Relaxed structures from a DFT study of Sc on Rh's site at the coherent twin boundary on (111) in Rh (Fm-3m)

They can include metastable forms and reference structures, such as a clean host or a free molecule. Learned potentials proposed many of the starting structures, and made any amorphous part.

A guest at one site (Rh191Sc), relaxed in r2SCAN:
192
Lattice="8.0634 -4.6554 0 0 9.3109 0 0 0 35.1183" pbc="T T T"
Rh 4.032 -2.328 -0.002
Rh 6.713 -2.316 -0.002
Sc 0 0 -0.002
Rh 2.701 0 -0.002
Rh 5.376 0 -0.002
Rh 1.351 2.34 -0.002
Rh 4.032 2.328 -0.002
Rh 6.713 2.316 -0.002
Rh 0 4.655 -0.002
Rh 2.688 4.655 -0.002
Rh 5.362 4.655 -0.002
Rh 1.351 6.971 -0.002
Rh 5.385 -3.109 2.188
Rh 1.356 -0.783 2.22
Rh 4.034 -0.779 2.198
Rh 6.721 -0.773 2.198
Rh 2.678 1.546 2.188
Rh 0 1.566 2.22
Rh 5.372 1.552 2.198
Rh 1.342 3.883 2.198
Rh 4.03 3.876 2.198
Rh 6.708 3.873 2.22
Rh 0 6.218 2.188
Rh 2.692 6.207 2.198
Rh 6.72 -3.88 4.398
Rh 2.703 -1.561 4.422
Rh 5.382 -1.553 4.394
Rh 1.343 0.776 4.398
Rh 4.027 0.771 4.394
Rh 6.718 0.782 4.394
Rh 0 3.121 4.422
Rh 2.682 3.102 4.394
Rh 5.361 3.095 4.422
Rh 1.346 5.437 4.394
Rh 4.036 5.427 4.394
Rh 0 7.76 4.398
Rh 4.033 -2.328 6.583
Rh 6.719 -2.329 6.589
Rh 0 0 6.581
Rh 2.687 0.001 6.589
Rh 5.376 0 6.584
Rh 1.345 2.327 6.589
Rh 4.031 2.327 6.583
Rh 6.721 2.328 6.589
Rh 0 4.657 6.583
Rh 2.688 4.655 6.584
Rh 5.376 4.656 6.589
Rh 1.343 6.983 6.589
Rh 5.376 -3.104 8.782
Rh 1.343 -0.776 8.784
Rh 4.032 -0.776 8.785
Rh 6.72 -0.776 8.785
Rh 0 1.551 8.784
Rh 2.688 1.552 8.782
Rh 5.375 1.552 8.785
Rh 1.344 3.88 8.785
Rh 4.031 3.879 8.785
Rh 6.72 3.88 8.784
Rh 0 6.207 8.782
Rh 2.688 6.207 8.785
Rh 4.032 -2.328 10.983
Rh 6.72 -2.327 10.983
Rh 0 0 10.982
Rh 2.688 0 10.983
Rh 5.376 0 10.981
Rh 1.344 2.328 10.983
Rh 4.032 2.328 10.983
Rh 6.719 2.328 10.983
Rh 0 4.655 10.983
Rh 2.688 4.655 10.981
Rh 5.375 4.655 10.983
Rh 1.344 6.983 10.983
Rh 6.72 -3.88 13.168
Rh 2.688 -1.552 13.169
Rh 5.375 -1.552 13.168
Rh 1.344 0.776 13.168
Rh 4.032 0.776 13.168
Rh 6.72 0.776 13.168
Rh 0 3.104 13.169
Rh 2.688 3.104 13.168
Rh 5.376 3.104 13.169
Rh 1.344 5.431 13.168
Rh 4.031 5.431 13.168
Rh 0 7.759 13.168
Rh 5.376 -3.104 15.363
Rh 1.344 -0.776 15.363
Rh 4.032 -0.776 15.363
Rh 6.72 -0.776 15.363
Rh 0 1.552 15.363
Rh 2.688 1.552 15.363
Rh 5.375 1.552 15.363
Rh 1.344 3.88 15.363
Rh 4.032 3.879 15.363
Rh 6.719 3.879 15.363
Rh 0 6.208 15.363
Rh 2.688 6.207 15.363
Rh 4.032 -2.328 17.557
Rh 6.72 -2.328 17.557
Rh 0 0 17.557
Rh 2.688 0 17.557
Rh 5.376 0 17.557
Rh 1.344 2.328 17.557
Rh 4.032 2.328 17.557
Rh 6.72 2.328 17.557
Rh 0 4.655 17.557
Rh 2.688 4.655 17.557
Rh 5.376 4.655 17.557
Rh 1.344 6.983 17.557
Rh 6.719 -3.879 19.751
Rh 2.688 -1.552 19.75
Rh 5.375 -1.552 19.751
Rh 1.344 0.776 19.751
Rh 4.032 0.776 19.751
Rh 6.72 0.776 19.751
Rh 0 3.103 19.75
Rh 2.688 3.103 19.751
Rh 5.376 3.104 19.75
Rh 1.344 5.431 19.751
Rh 4.032 5.432 19.751
Rh 0 7.759 19.751
Rh 5.376 -3.104 21.945
Rh 1.344 -0.776 21.946
Rh 4.032 -0.776 21.946
Rh 6.72 -0.776 21.946
Rh 0 1.552 21.946
Rh 2.688 1.552 21.945
Rh 5.375 1.552 21.946
Rh 1.344 3.88 21.946
Rh 4.031 3.879 21.946
Rh 6.72 3.88 21.946
Rh 0 6.207 21.945
Rh 2.688 6.207 21.946
Rh 4.032 -2.328 24.131
Rh 6.719 -2.328 24.131
Rh 0 0 24.132
Rh 2.688 0 24.131
Rh 5.376 0 24.132
Rh 1.344 2.328 24.131
Rh 4.032 2.328 24.131
Rh 6.72 2.327 24.131
Rh 0 4.656 24.131
Rh 2.688 4.655 24.132
Rh 5.375 4.656 24.131
Rh 1.344 6.983 24.131
Rh 6.72 -3.88 26.33
Rh 2.688 -1.552 26.332
Rh 5.375 -1.552 26.329
Rh 1.343 0.776 26.33
Rh 4.032 0.776 26.329
Rh 6.72 0.776 26.329
Rh 0 3.103 26.332
Rh 2.688 3.104 26.329
Rh 5.376 3.104 26.332
Rh 1.344 5.431 26.329
Rh 4.031 5.432 26.329
Rh 0 7.76 26.33
Rh 4.031 -2.327 28.531
Rh 6.721 -2.328 28.525
Rh 0 0 28.533
Rh 2.687 -0.001 28.525
Rh 5.376 0 28.529
Rh 1.343 2.328 28.525
Rh 4.033 2.328 28.531
Rh 6.719 2.329 28.525
Rh 0 4.654 28.531
Rh 2.688 4.655 28.529
Rh 5.376 4.654 28.525
Rh 1.345 6.984 28.525
Rh 5.361 -3.095 30.692
Rh 1.343 -0.776 30.716
Rh 4.027 -0.771 30.72
Rh 6.718 -0.782 30.72
Rh 0 1.551 30.716
Rh 2.703 1.561 30.692
Rh 5.382 1.553 30.72
Rh 1.346 3.873 30.72
Rh 4.036 3.884 30.72
Rh 6.72 3.88 30.716
Rh 0 6.19 30.692
Rh 2.682 6.209 30.72
Rh 6.708 -3.873 32.893
Rh 5.372 -1.552 32.916
Rh 2.678 -1.546 32.926
Rh 1.356 0.783 32.893
Rh 4.034 0.779 32.916
Rh 6.721 0.773 32.916
Rh 0 3.093 32.926
Rh 2.692 3.104 32.916
Rh 5.385 3.109 32.926
Rh 1.342 5.428 32.916
Rh 4.03 5.435 32.916
Rh 0 7.745 32.893
